Relaxed crystal structures

Cu2ZnSnSe2S2 (C2), relaxed in r2SCAN:
{"group": "C2", "cell": {"a": 12.435, "b": 5.536, "c": 5.55, "beta": 116.42}, "sites": [["Cu", "4c", 0.2502, 0, 0.2795], ["Zn", "2a", 0, 0.4854, 0], ["Sn", "2b", 0, 0.0077, 0.5], ["Se", "4c", 0.1364, 0.7403, 0.8951], ["S", "4c", 0.1309, 0.2567, 0.3732]]}
